Relaxed structures: amorphous In53Ga18Zn15Sn14 oxide

A learned potential made each cell by melting and quenching, and DFT then relaxed it at 0 K.

A cell of the glass, with its volume free (Ga7In21O60Sn6Zn6), relaxed in r2SCAN+rVV10:
100
Lattice="10.8452 0 0 0 10.8452 0 0 0 10.8452" pbc="T T T"
In 8.713 10.027 0.138
Zn 6.261 1.144 0.377
In 3.38 8.692 0.374
In 3.594 5.78 0.451
Ga 0.208 7.761 0.553
Sn 9.912 5.024 0.843
In 0.934 10.752 0.836
In 6.905 7.102 0.868
In 1.656 3.016 0.98
O 6.097 2.95 1.221
O 4.817 7.429 1.228
O 1.957 7.137 1.276
Zn 3.721 0.758 1.425
O 5.302 10.63 1.377
O 10.388 9.364 1.523
O 7.984 0.684 1.565
O 9.766 6.8 1.735
O 7.694 8.818 1.675
O 2.654 9.98 2.021
O 0.789 4.633 2.111
O 0.518 1.55 2.183
O 8.931 3.926 2.225
In 9.339 1.916 2.431
O 3.176 2.328 2.401
O 3.609 5.033 2.431
O 6.534 5.701 2.353
In 6.641 10.361 2.934
In 4.995 3.351 2.961
Sn 1.743 6.141 3.064
Zn 4.866 6.558 3.102
In 9.396 8.344 3.169
Zn 1.789 1.77 3.697
In 8.083 5.165 3.711
O 3.177 7.339 3.838
O 0.447 7.63 3.862
O 5.697 1.275 4.034
In 3.393 9.369 3.951
O 5.493 9.095 4.249
O 8.21 9.744 4.287
O 6.655 3.813 4.379
O 9.084 1.833 4.471
O 8.194 7.078 4.49
O 2.799 0.483 4.853
O 5.516 6.301 4.977
Zn 7.245 1.993 5.062
O 4.129 3.489 5.064
O 1.073 2.679 5.214
O 1.533 5.665 5.153
O 10.748 10.506 5.261
Ga 1.358 7.567 5.493
Sn 6.579 7.912 5.501
Ga 10.159 2.764 5.639
O 9.278 4.437 5.674
In 4.474 1.414 5.781
O 2.416 9.004 5.892
Sn 5.634 4.62 5.986
Sn 8.955 10.233 6.086
Ga 1.507 10.624 6.075
In 2.395 3.999 6.201
O 7.588 0.718 6.545
Zn 10.585 5.651 6.618
O 6.43 3.022 6.915
O 7.89 8.596 6.916
O 0.19 7.587 6.956
O 5.257 8.016 7.153
O 4.997 0.238 7.412
O 3.227 2.345 7.448
O 4.159 5.021 7.401
O 9.865 2.371 7.484
O 6.804 5.694 7.452
O 1.103 4.609 7.649
In 8.313 3.984 7.775
O 1.383 0.151 7.935
O 9.732 10.262 7.928
In 6.683 1.426 8.32
O 9.517 5.534 8.285
Sn 5.131 6.497 8.514
Ga 10.481 1.004 8.557
In 8.39 7.187 8.562
In 0.365 8.881 8.553
In 5.805 9.454 8.583
In 3.29 0.649 8.873
In 4.095 3.538 8.982
Ga 0.818 4.736 9.39
O 7.618 2.969 9.479
O 3.534 7.006 9.58
O 6.574 7.63 9.582
O 5.001 1.827 9.672
O 4.09 9.795 9.668
O 7.118 10.704 9.695
O 9.548 8.338 9.895
O 5.331 4.958 10.035
O 2.54 4.215 10.244
O 10.256 0.588 10.324
O 0.221 6.158 10.365
O 1.349 9.021 10.355
O 10.757 3.523 10.55
O 2.374 1.218 10.775
Ga 6.848 4.049 10.813
O 8.063 5.46 10.789

A cell of the glass, with its volume free (Ga7In21O58Sn5Zn6), relaxed in r2SCAN+rVV10:
97
Lattice="10.794 0 0 0 10.794 0 0 0 10.794" pbc="T T T"
In 6.163 10.149 0
O 0.302 10.789 0.066
O 5.207 1.14 0.363
O 3.455 6.226 0.391
O 9.537 8.188 0.386
O 8.171 10.442 0.38
In 2.419 10.058 0.496
O 0.767 5.813 0.883
Zn 4.771 7.523 0.95
O 6.934 3.243 1.117
O 8.726 5.599 1.103
O 4.439 9.43 1.233
O 2.781 2.966 1.392
Sn 4.846 2.721 1.51
O 10.141 2.965 1.482
Ga 6.71 5.229 1.649
In 2.623 4.989 1.821
In 10.149 7.011 2.044
O 6.396 7.078 1.979
In 1.099 1.96 2.242
O 2.34 0.191 2.319
In 8.969 10.425 2.279
O 4.795 4.596 2.414
Sn 8.467 3.014 2.578
O 10.557 0.569 3.131
O 7.772 1.215 3.094
In 4.282 10.402 3.054
O 5.014 1.57 3.236
O 7.293 4.539 3.293
O 8.761 8.605 3.26
O 0.57 8.303 3.393
O 1.932 5.767 3.554
Zn 6.956 7.942 3.634
O 1.568 3.067 3.907
O 9.783 6.25 4.049
O 6.016 9.63 3.999
In 1.267 10.241 4.073
Zn 2.282 7.47 4.231
O 9.395 3.566 4.277
O 3.192 9.143 4.322
In 0.389 4.666 4.413
In 5.209 4.941 4.469
Sn 6.473 1.099 4.693
Ga 9.921 8.164 4.749
Ga 8.377 5.131 4.803
O 6.83 6.306 5.012
O 4.081 6.682 5.138
O 2.422 0.755 5.214
O 6.345 3.088 5.319
Zn 4.817 8.562 5.384
O 0.048 9.676 5.747
O 7.827 0.349 5.926
In 2.009 2.634 5.939
O 3.908 4.034 6.02
O 5.239 0.292 6.074
O 8.847 7.882 6.198
O 1.154 4.534 6.397
O 1.192 7.345 6.364
O 10.745 2.145 6.546
Ga 3.51 0.244 6.579
O 8.985 5.104 6.605
In 2.785 5.855 6.597
In 9.684 0.403 6.75
Ga 5.479 3.442 6.923
In 7.08 6.724 7.092
O 5.785 8.404 7.082
O 2.984 9.409 7.242
Ga 1.147 9.101 7.288
Zn 6.715 10.266 7.382
In 10.063 6.801 7.54
O 3.247 1.806 7.598
In 10.276 3.744 7.737
O 5.977 4.995 7.869
O 0.466 10.757 8.184
O 6.037 2.275 8.254
O 8.525 10.302 8.379
O 3.385 6.458 8.482
O 8.309 7.021 8.706
In 4.332 8.501 8.653
O 0.219 8.294 8.774
O 0.233 5.526 8.937
O 5.22 10.517 8.882
Sn 4.391 1.602 9.286
O 8.836 3.652 9.299
Ga 1.001 1.209 9.446
O 0.616 2.95 9.454
In 6.867 3.732 9.604
Zn 4.521 5.362 9.656
Sn 9.768 9.669 9.791
In 1.657 6.77 9.892
O 2.658 8.577 9.979
O 2.703 0.895 10.072
O 5.913 8.163 10.144
O 4.624 3.457 10.223
O 6.302 5.51 10.6
In 7.732 7.116 10.627
In 10.231 4.378 10.682

A cell of the glass, with its volume free (Ga7In21O60Sn6Zn6), relaxed in r2SCAN+rVV10:
100
Lattice="10.7529 0 0 0 10.7529 0 0 0 10.7529" pbc="T T T"
Ga 7.179 7.567 -0.001
In 2.684 2.058 0.239
O 10.261 5.014 0.327
In 5.766 3.251 0.465
O 0.451 8.3 0.5
Ga 4.053 6.238 0.581
In 2.443 9.699 0.947
O 6.534 9.026 1.034
O 9.549 2.11 1.111
O 6.596 1.317 1.252
O 2.194 5.623 1.314
O 3.402 7.838 1.262
O 0.658 0.141 1.401
O 7.731 4.107 1.615
O 4.238 2.415 1.734
O 4.862 4.951 1.696
O 1.686 2.926 1.799
O 7.865 6.808 1.856
Ga 10.609 9.16 2.038
In 9.558 5.34 2.233
Zn 4.867 8.698 2.179
Zn 7.964 2.239 2.33
O 3.992 10.38 2.291
Ga 1.78 7.019 2.542
In 3.139 4.077 2.687
O 1.552 8.857 2.841
Sn 5.282 1.046 2.853
In 0.298 1.9 2.882
In 7.448 8.568 2.949
In 6.547 5.376 2.986
O 9.21 9.698 3.017
O 10.633 6.939 3.105
O 5.613 7.418 3.465
O 6.335 2.727 3.596
O 10.681 4.038 3.578
O 6.485 10.339 3.804
O 9.077 1.732 3.854
O 2.737 6.076 3.871
O 1.344 0.775 4.334
O 8.362 5.296 4.256
Zn 1.865 9.702 4.539
O 2.916 3.445 4.704
O 4.475 1.152 4.766
O 5.399 5.149 4.791
In 8.416 10.708 4.781
In 9.506 6.933 4.977
In 9.072 3.434 5.066
In 1.357 4.781 5.136
Sn 4.368 6.855 5.073
O 3.47 8.691 5.055
O 8.212 8.503 5.151
In 5.306 3.144 5.354
In 4.987 10.029 5.73
In 2.591 1.595 5.808
O 0.082 3.43 6.128
O 0.344 6.355 6.104
O 0.881 9.14 6.228
O 9.376 0.736 6.47
O 7.335 3.047 6.46
O 5.559 7.956 6.476
O 6.922 10.43 6.536
O 3.037 6.093 6.587
O 4.117 2.916 7.078
O 8.201 6.521 7.076
Sn 1.674 7.53 7.143
O 3.825 0.247 7.192
Sn 7.489 8.512 7.153
O 1.263 1.049 7.348
Ga 10.645 10.378 7.27
In 7.732 1.27 7.746
In 7.208 4.692 7.812
O 5.319 5.481 7.805
O 9.328 8.996 7.855
In 0.253 2.823 8.063
Sn 3.631 4.488 8.251
O 2.989 8.47 8.311
O 1.64 4.384 8.438
O 9.349 4.502 8.438
Ga 9.527 6.33 8.395
Zn 4.628 1.414 8.535
Zn 2.437 10.407 8.479
In 4.822 7.464 8.587
O 0.448 7.077 8.75
O 6.598 8.555 8.965
O 9.267 1.865 9.053
O 0.443 10.143 9.146
O 6.338 0.944 9.198
O 3.278 6.01 9.621
O 6.991 3.763 9.654
O 4.097 3.1 9.757
Ga 10.018 8.701 9.764
O 8.809 7.202 9.911
O 0.902 2.187 9.961
O 3.2 0.192 10.21
In 1.226 5.618 10.182
In 8.902 3.606 10.436
O 5.647 6.615 10.435
Sn 10.316 0.792 10.517
O 8.949 10.059 10.653
Zn 6.982 10.608 10.673

A cell of the glass, with its volume free (Ga8In22O61Sn5Zn6), relaxed in r2SCAN+rVV10:
102
Lattice="10.9421 0 0 0 10.9421 0 0 0 10.9421" pbc="T T T"
Zn 9.587 1.021 0.184
O 8.006 2.167 0.303
O 1.036 6.178 0.331
Sn 1.935 4.245 0.46
O 4.439 7.356 0.471
O 2.571 2.269 0.586
O 6.169 4.976 0.72
In 6.671 0.511 0.767
Ga 7.753 8.778 1.242
O 8.668 10.434 1.183
Zn 1.44 0.775 1.297
In 4.158 9.372 1.287
In 1.383 7.955 1.511
In 9.999 5.825 1.551
Ga 4.804 5.89 1.554
O 0.622 9.883 1.554
O 5.595 2.048 1.74
O 6.164 9.653 1.712
In 7.145 3.431 1.797
O 3.239 4.946 1.945
O 10.571 1.473 1.986
O 0.567 4.122 2.026
O 8.623 7.469 2.175
O 3.156 0.199 2.426
O 8.821 4.442 2.523
O 3.038 8.329 2.792
Ga 9.84 2.918 2.909
O 0.184 7.02 2.93
In 10.04 10.578 2.882
O 5.695 6.57 3.04
In 4.243 1.84 3.211
O 8.102 2.147 3.436
In 1.876 4.719 3.619
Sn 9.608 7.683 4.124
O 2.783 2.892 4.229
O 8.893 9.517 4.199
In 2.746 10.017 4.158
Ga 6.866 5.812 4.309
O 6.095 4.086 4.383
In 4.396 7.548 4.409
O 4.984 9.527 4.417
O 10.776 2.922 4.491
O 0.693 10.613 4.494
O 5.422 1.394 4.908
O 3.121 5.903 4.888
O 8.506 6.269 4.901
O 0.529 5.528 5.031
Sn 7.147 2.494 5.236
In 1.32 1.692 5.276
Zn 4.545 4.731 5.587
O 5.705 6.419 5.726
O 10.87 8.14 5.699
In 6.28 10.353 5.74
O 2.913 8.544 5.762
O 2.907 0.458 5.859
O 7.915 0.71 5.928
Sn 10.448 4.197 6.029
O 8.524 3.72 6.128
In 1.589 6.949 6.17
Ga 0.141 9.899 6.321
O 0.034 0.887 6.741
In 4.261 1.827 6.948
O 1.092 3.27 6.909
Ga 9.168 0.741 7.237
O 6.271 2.561 7.16
O 3.866 3.94 7.212
Ga 3.208 9.823 7.175
Zn 6.147 7.223 7.381
O 6.811 9.063 7.383
O 4.839 10.811 7.377
Zn 8.224 4.965 7.604
O 10.174 5.371 7.589
O 9.625 9.936 7.589
O 1.441 9.642 7.703
Zn 2.174 4.434 8.139
O 1.92 6.452 8.223
O 7.864 6.732 8.214
O 4.02 8.652 8.484
O 2.747 1.534 8.617
In 0.621 1.992 8.645
O 9.328 1.983 8.566
In 8.551 8.614 8.676
O 5.228 6.362 8.899
In 5.066 4.279 8.952
In 7.297 2.213 9.13
O 7.162 4.298 9.076
In 5.658 9.836 9.079
In 10.846 6.034 9.41
O 7.225 0.117 9.617
Sn 3.428 7.092 9.629
O 0.862 3.901 9.671
O 10.335 8.09 9.672
In 0.749 9.607 9.669
O 5.206 2.393 9.752
O 3.31 4.99 10.035
O 0.346 0.615 10.243
Ga 3.687 1.502 10.23
In 7.239 6.133 10.215
O 7.263 8.287 10.414
O 9.208 5.583 10.638
O 2.33 8.607 10.642
O 4.509 10.805 10.698

A cell of the glass, with its volume free (Ga7In21O60Sn6Zn6), relaxed in r2SCAN+rVV10:
100
Lattice="10.7541 0 0 0 10.7541 0 0 0 10.7541" pbc="T T T"
Zn 0.294 4.329 0.068
O 2.004 7.74 0.217
O 4.728 9.268 0.19
O 7.509 8.85 0.258
O 7.839 2.485 0.401
O 6.996 6.051 0.384
O 4.313 6.565 0.6
In 1.881 1.642 0.702
Sn 5.89 2.074 0.725
In 0.732 9.335 0.947
O 9.752 0.108 1.106
O 3.908 1.699 1.06
In 7.953 4.349 1.437
In 5.95 7.521 1.499
O 9.851 7.984 1.518
O 0.369 2.701 1.64
O 0.658 5.507 1.626
Ga 8.605 9.382 1.703
O 2.921 4.369 1.76
In 4.129 10.507 1.798
In 2.526 6.558 1.924
O 6.008 3.516 2.118
O 2.057 10.634 2.147
O 6.067 0.61 2.282
O 7.43 8.233 2.74
O 8.915 5.514 2.807
Ga 10.436 6.742 2.843
O 1.34 8.094 2.915
In 9.924 1.298 3.047
O 4.689 8.886 3.039
Sn 1.15 3.984 3.122
O 5.834 6.07 3.195
In 4.426 4.336 3.275
O 8.616 10.32 3.444
O 8.289 2.599 3.508
Zn 6.471 2.074 3.794
O 3.223 6.021 3.806
In 6.542 9.793 3.834
O 2.72 3.147 3.99
O 0.532 5.596 4.128
In 7.684 6.484 4.138
In 2.12 9.649 4.126
O 10.714 2.845 4.321
O 0.27 10.533 4.446
In 4.646 7.279 4.504
O 9.617 7.549 4.584
Ga 9.633 9.402 4.757
O 3.457 0.296 4.875
O 5.181 3.143 4.928
Ga 9.069 3.445 5.084
O 6.332 0.531 5.227
O 6.584 8.036 5.222
O 7.546 4.65 5.301
In 3.193 2.179 5.717
O 3.513 8.51 5.816
In 0.131 6.201 6.011
O 9.005 1.846 6.274
O 8.682 9.707 6.323
Zn 4.577 10.22 6.263
O 5.191 6.055 6.364
Sn 5.994 4.138 6.501
O 9.828 4.489 6.591
O 2.058 5.591 6.67
Sn 7.497 0.593 6.889
O 1.464 2.542 7.045
In 6.668 7.58 7.228
In 3.493 6.951 7.285
O 0.201 7.858 7.26
Ga 10.535 1.797 7.362
O 6.457 2.287 7.444
O 4.046 3.44 7.403
O 6.116 9.8 7.484
O 3.767 0.79 7.649
O 0.246 10.737 7.62
Sn 2.109 4.161 8.107
O 6.984 5.004 8.111
Sn 9.616 9.216 8.079
In 2.15 10.501 8.373
Ga 4.924 2.079 8.542
In 9.042 4.418 8.536
O 8.283 7.676 8.46
O 2.694 8.449 8.586
O 8.324 0.005 8.777
O 0.497 5.206 8.912
O 5.24 7.507 8.85
O 9.879 2.508 8.962
O 3.34 5.559 9.095
In 0.96 7.184 9.177
In 6.367 9.741 9.578
In 5.629 5.529 9.666
O 5.71 0.93 9.819
O 10.359 8.613 9.847
O 1.921 3.206 9.95
O 5.113 3.457 10.001
Ga 3.729 7.935 10.14
Zn 9.078 1.255 10.267
O 1.605 10.744 10.294
O 9.231 5.071 10.519
Zn 8.677 7.14 10.514
Zn 3.437 4.18 10.746

A cell of the glass, with its volume free (Ga7In21O60Sn6Zn6), relaxed in r2SCAN+rVV10:
100
Lattice="10.8338 0 0 0 10.8338 0 0 0 10.8338" pbc="T T T"
O 4.91 10.227 0.249
O 8.218 8.746 0.327
O 2.148 10.047 0.518
O 8.62 5.815 0.602
O 9.709 2.955 0.836
In 3.834 6.1 0.879
O 5.727 1.842 1.042
O 0.114 7.384 1.132
In 6.304 8.756 1.111
Sn 7.854 2.177 1.228
O 1.832 1.825 1.341
O 5.213 4.598 1.329
In 0.827 3.696 1.366
Zn 6.997 5.266 1.444
O 10.431 10.347 1.641
Sn 9.076 7.478 1.663
In 1.728 8.418 1.947
O 2.452 4.892 1.994
In 4.292 0.556 2.074
Ga 1.142 0.371 2.217
O 6.848 7.047 2.318
O 3.604 7.583 2.425
O 7.477 3.706 2.64
O 8.098 0.917 2.753
O 5.608 9.845 2.788
Zn 5.437 3.496 2.974
O 2.666 10.455 3.087
O 8.581 8.783 3.15
Ga 9.362 10.464 3.345
O 0.228 4.119 3.358
O 9.292 6.426 3.493
O 5.027 1.74 3.722
O 0.732 8.672 3.771
Zn 6.645 0.224 3.927
O 0.17 0.53 3.881
Sn 2.359 4.61 3.969
In 4.613 8.439 3.976
In 8.947 4.429 4.101
Ga 7.577 7.277 4.08
O 4.388 4.679 4.18
Zn 0.137 2.36 4.51
O 2.049 2.765 4.643
In 10.726 7.199 4.939
O 8.309 10.571 5.048
O 7.337 5.596 5.075
O 1.839 6.167 5.099
O 6.31 8.13 5.089
In 1.586 10.139 5.109
O 9.368 2.883 5.345
Ga 4.855 1.68 5.623
O 3.418 8.704 5.614
Zn 8.149 1.513 5.691
O 5.661 10.792 5.712
In 5.549 4.638 5.926
O 3.105 0.584 5.971
O 6.501 2.674 5.967
O 10.042 5.475 6.042
O 9.095 8.101 6.19
Ga 2.141 2.155 6.417
O 1.005 8.483 6.502
O 0.568 1.034 6.585
In 7.266 9.403 6.572
O 3.899 2.989 6.683
Sn 2.598 7.183 6.747
O 4.123 5.836 6.991
In 8.259 6.203 7.05
In 4.207 10.052 7.174
O 1.314 3.459 7.508
Ga 0.008 4.78 7.566
Zn 10.248 8.676 7.586
O 8.42 1.011 7.652
O 6.711 4.88 7.767
Ga 10.206 1.545 7.92
O 7.05 7.631 7.864
In 7.356 2.885 8.065
O 1.51 6.049 8.087
O 3.711 8.134 8.25
O 6.006 9.924 8.22
O 9.573 3.346 8.341
In 3.042 4.308 8.316
In 5.426 6.705 8.642
O 9.669 5.872 8.732
O 5.613 2.109 8.852
O 3.16 10.641 8.916
O 10.62 8.763 9.368
O 0.029 0.885 9.523
In 6.225 0.386 9.744
O 4.346 5.217 9.693
O 3.031 2.883 9.902
In 0.533 6.856 9.932
In 2.006 1.104 10.087
Sn 3.488 9.032 10.122
Sn 9.327 4.371 10.2
O 7.445 3.534 10.368
O 0.484 4.769 10.449
In 5.054 3.319 10.466
In 9.683 10.235 10.54
O 5.094 7.637 10.629
O 8.037 0.705 10.65
O 2.419 7.411 10.761
